Relaxed surfaces of PSi4Ga2AlNi4 (P-42m)

Miller indices refer to the conventional cell with roughly a = 5.4 Å, c = 5.4 Å. A slab's termination, or an adsorbate's site, needn't be the most stable one. Unless it was free, the lattice is the bulk crystal's, which may come from another functional.

A (111) slab (4 Al, 8 Ga, 16 Ni, 4 P and 16 Si atoms), relaxed in r2SCAN with the first 24 atoms held:
48
Lattice="7.7165 0 0 3.8583 6.6863 0 0 0 25.0089" pbc="T T F"
Si 3.858 0.004 10.141
Al 7.717 0.004 10.141
Si 5.787 3.347 10.141
Si 9.646 3.347 10.141
Ni 7.717 4.408 10.827
Ni 3.858 4.347 10.912
Ni 1.981 1.203 10.988
Ni 5.735 1.203 10.988
P 3.858 2.234 11.717
Si 7.717 2.234 11.717
Ga 5.787 5.577 11.717
Ga 9.646 5.577 11.717
Si 1.929 1.12 13.292
Si 5.787 1.12 13.292
Si 3.858 4.463 13.292
Al 7.717 4.463 13.292
Ni 3.858 2.181 13.978
Ni 7.717 2.121 14.063
Ni 5.735 5.663 14.14
Ni 9.698 5.663 14.14
Si 3.858 0.007 14.868
P 7.717 0.007 14.868
Ga 5.787 3.35 14.868
Ga 9.646 3.35 14.868
Al 3.858 2.236 7.143
Si 7.717 2.21 7.13
Si 5.748 5.582 7.082
Si 9.685 5.582 7.082
Ni 3.858 6.647 7.726
Ni 5.847 3.429 7.833
Ni 9.586 3.429 7.833
Ni 7.717 6.543 7.818
Ga 1.931 1.113 8.555
Ga 5.786 1.113 8.555
P 7.717 4.44 8.563
Si 3.858 4.474 8.551
Al 3.858 2.235 16.474
Si 7.717 2.267 16.488
Si 5.796 5.555 16.473
Si 9.637 5.555 16.473
Ni 3.858 6.644 17.083
Ni 7.717 6.552 17.161
Ni 5.848 3.431 17.277
Ni 9.585 3.431 17.277
Si 3.858 4.467 17.839
Ga 1.933 1.118 17.912
Ga 5.783 1.118 17.912
P 7.717 4.455 17.942

A (110) slab (3 Al, 6 Ga, 12 Ni, 3 P and 12 Si atoms), relaxed in r2SCAN with the first 12 atoms held:
36
Lattice="5.4608 0 0 0 7.7165 0 0 0 23.678" pbc="T T F"
Ni 1.262 3.858 10.848
Si 0 1.929 10.901
Ga 2.73 1.929 10.901
Si 0 5.787 10.901
Ga 2.73 5.787 10.901
Ni 1.262 0 10.953
P 0 0 12.83
Si 2.73 0 12.83
Ni 4.199 1.877 12.83
Si 0 3.858 12.83
Al 2.73 3.858 12.83
Ni 4.199 5.84 12.83
Ga 2.805 1.938 6.972
Si 5.412 1.896 6.986
Ga 2.805 5.778 6.972
Si 5.412 5.821 6.986
Ni 1.26 0 7.05
Ni 1.243 3.858 7.203
Si 5.452 0 8.925
Si 2.762 3.858 8.948
Al 2.746 0 8.951
Ni 4.216 1.987 9.014
P 5.43 3.858 8.966
Ni 4.216 5.73 9.014
Ni 1.254 0 14.667
Ni 1.24 3.858 14.72
Ga 2.73 1.942 14.798
Si 5.45 1.938 14.832
Ga 2.73 5.775 14.798
Si 5.45 5.778 14.832
Si 0.019 0 16.706
Al 2.699 0 16.72
Ni 4.208 2.047 16.695
Si 2.604 3.858 16.671
Ni 4.208 5.669 16.695
P 0.222 3.858 16.75

A (101) slab (3 Al, 6 Ga, 12 Ni, 3 P and 12 Si atoms), relaxed in r2SCAN with the first 12 atoms held:
36
Lattice="5.4564 0 0 0 7.7196 0 0 0 23.7754" pbc="T T F"
Ni 4.129 1.837 10.85
P 0 0.006 10.897
Si 2.728 0.006 10.897
Ga 0 3.866 10.897
Al 2.728 3.866 10.897
Ni 4.129 5.895 10.943
Ni 1.327 7.681 12.727
Si 0 1.938 12.826
Ga 2.728 1.938 12.826
Si 0 5.797 12.826
Si 2.728 5.797 12.826
Ni 1.327 3.914 12.926
Ga 0.042 7.702 6.886
Al 2.76 0 7.013
P 0.211 3.819 6.981
Si 2.555 3.841 7.027
Ni 4.111 2.112 7.11
Ni 4.191 5.554 7.053
Si 2.726 1.936 8.943
Si 5.454 1.948 8.91
Si 0.019 5.761 8.924
Ga 2.73 5.785 8.932
Ni 1.329 3.808 8.965
Ni 1.315 0.052 9.062
Ni 4.168 2.06 14.722
Ni 4.127 5.692 14.674
Al 2.739 0.027 14.79
Ga 5.451 0.006 14.816
Si 2.727 3.858 14.805
P 5.452 3.892 14.786
Ni 1.278 3.815 16.578
Si 2.811 1.978 16.657
Si 5.432 5.83 16.735
Ni 1.346 0.1 16.757
Si 5.306 1.925 16.763
Ga 2.825 5.805 16.789

A (221) slab (6 Al, 12 Ga, 24 Ni, 6 P and 24 Si atoms), relaxed in r2SCAN with the first 28 atoms held:
72
Lattice="7.7165 0 0 3.8583 11.5831 0 0 0 24.8938" pbc="T T F"
Si 3.858 1.289 10.628
Al 7.717 1.289 10.628
Ga 5.787 7.081 10.628
Ga 9.646 7.081 10.628
Ni 1.981 2.674 11.117
Ni 5.735 2.674 11.117
P 3.858 3.864 11.537
Si 7.717 3.864 11.537
Si 5.787 9.655 11.537
Si 9.646 9.655 11.537
Ni 7.717 10.863 11.908
Ni 3.858 10.828 12.007
Ga 1.929 0.647 12.447
Ga 5.787 0.647 12.447
Si 3.858 6.438 12.447
Al 7.717 6.438 12.447
Ni 5.735 7.823 12.936
Ni 9.698 7.823 12.936
Si 1.929 3.221 13.356
Si 5.787 3.221 13.356
P 3.858 9.013 13.356
Si 7.717 9.013 13.356
Ni 3.858 4.429 13.727
Ni 7.717 4.394 13.826
Al 3.858 0.004 14.266
Si 7.717 0.004 14.266
Ga 5.787 5.796 14.266
Ga 9.646 5.796 14.266
Si 7.716 2.626 7.195
Al 3.856 2.772 7.216
Ni 1.823 4.074 7.563
Ni 5.891 4.073 7.565
Si 3.857 5.272 7.913
P 7.715 5.365 7.917
Si 5.768 10.966 7.987
Si 9.661 10.966 7.986
Ni 7.715 0.586 8.324
Ni 3.857 0.582 8.425
Ga 1.919 1.957 8.771
Ga 5.795 1.957 8.771
Si 7.716 7.634 8.798
Al 3.857 7.692 8.756
Ni 5.873 9.067 9.251
Ni 9.558 9.066 9.251
Si 1.922 4.546 9.725
Si 5.793 4.545 9.726
Si 3.857 10.259 9.67
P 7.716 10.334 9.707
Ni 7.716 5.688 10.179
Ni 3.857 5.675 10.269
Ni 1.868 1.391 14.698
Ni 5.848 1.391 14.697
P 7.715 2.528 15.092
Si 3.858 2.536 15.158
Si 5.808 8.382 15.217
Si 9.63 8.382 15.217
Ni 3.861 9.591 15.527
Ni 7.719 9.547 15.63
Al 3.86 5.163 16.114
Si 7.719 5.201 16.123
Ga 5.778 10.97 16.189
Ga 9.656 10.97 16.19
Ni 5.853 6.537 16.558
Ni 9.584 6.538 16.558
Si 3.86 7.688 16.826
P 7.719 7.714 16.942
Si 1.968 1.789 17.031
Si 5.756 1.792 17.029
Ni 7.718 3.062 17.171
Ni 3.86 3.029 17.336
Ga 1.921 4.416 17.725
Ga 5.797 4.416 17.725

A (212) slab (6 Al, 12 Ga, 24 Ni, 6 P and 24 Si atoms), relaxed in r2SCAN with the first 28 atoms held:
72
Lattice="7.7196 0 0 -3.8567 11.5753 0 0 0 24.8967" pbc="T T F"
Si 1.935 4.503 10.629
Ga 5.794 4.503 10.629
Si 0.006 10.29 10.629
Al 3.866 10.29 10.629
Ni -1.825 8.985 11.14
Ni 1.837 8.954 11.052
Si 1.935 1.931 11.539
Si 5.794 1.931 11.539
P 0.006 7.718 11.539
Ga 3.866 7.718 11.539
Ni 3.818 0.646 11.888
Ni 0.051 0.713 12.075
Si 0.006 5.146 12.448
Al 3.866 5.146 12.448
Si -1.922 10.934 12.448
Ga 1.938 10.934 12.448
Ni 1.837 3.81 12.871
Ni 5.895 3.841 12.96
P 0.006 2.574 13.358
Ga 3.866 2.574 13.358
Si -1.922 8.362 13.358
Si 1.938 8.362 13.358
Ni -0.039 7.078 13.707
Ni 3.914 7.144 13.894
Si 0.006 0.002 14.268
Al 3.866 0.002 14.268
Si -1.922 5.79 14.268
Ga 1.938 5.79 14.268
Al -0.005 8.781 7.24
Si 3.845 9.035 7.167
Ni -2.139 7.527 7.567
Ni 2.094 7.621 7.599
Ga 0.002 6.218 7.747
P 3.818 6.188 7.911
Si 1.928 0.599 8.033
Si 5.785 0.59 7.995
Ni 3.822 10.948 8.316
Ni 0.041 10.93 8.426
Al -0.001 3.863 8.772
Si 3.844 3.957 8.751
Ga -1.941 9.614 8.779
Si 1.946 9.63 8.778
Ni 5.615 2.526 9.243
Ni 2.063 2.581 9.282
P 3.838 1.212 9.706
Ga -0.012 1.349 9.692
Si -1.947 7.023 9.744
Si 1.948 7.032 9.734
Ni 3.813 5.805 10.162
Ni 0.053 5.866 10.284
Ni -2.023 10.245 14.622
Ni 2.06 10.232 14.701
P 3.9 9.047 15.123
Si 1.98 3.188 15.247
Si 5.755 3.214 15.218
Ga 0.004 9.046 15.167
Ni -0.043 1.922 15.522
Ni 3.916 1.951 15.736
Si 5.812 0.592 16.056
Al 0.008 6.449 16.123
Si 3.839 6.47 16.14
Ga 1.923 0.6 16.216
Ni 5.661 5.136 16.455
Ni 2.046 5.135 16.578
Ga -0.001 3.894 16.899
P 3.864 3.865 16.925
Si -1.903 9.774 17.021
Si 1.898 9.835 17.021
Ni 3.807 8.521 17.222
Ni 0.063 8.516 17.435
Ga -1.932 7.206 17.735
Si 1.95 7.196 17.663
